Relaxed point defects in Sc3Pd (Pnma)

Each is one defect in a periodic cell, named by the atoms that it adds and removes. Nearby atoms may have rearranged, and its site needn't be the most stable one. Unless it was free, the lattice is the bulk crystal's, which may come from another functional.

One interstitial H atom (HPd4Sc12, net moment 1.9 μB), relaxed in r2SCAN with the lattice free:
17
Lattice="0.0488 0.0103 5.9606 6.4868 -0.0054 0.0495 -0.0075 9.1931 0.013" pbc="T T T"
Pd 3.924 6.977 0.326
Sc 0.088 2.308 0.654
Sc 2.023 5.156 0.964
Sc 2.021 8.738 1.102
Sc 5.25 5.102 1.877
Sc 5.254 8.729 1.899
Sc 3.33 2.336 2.256
Pd 0.586 6.941 2.51
Pd 5.778 2.267 3.262
Sc 2.979 6.846 3.735
Sc 1.121 4.083 4.007
Sc 1.144 0.502 4.063
Sc 4.375 0.478 4.86
Sc 4.438 4.054 4.853
H 1.673 5.744 4.997
Sc 6.383 6.844 5.223
Pd 2.57 2.315 5.629
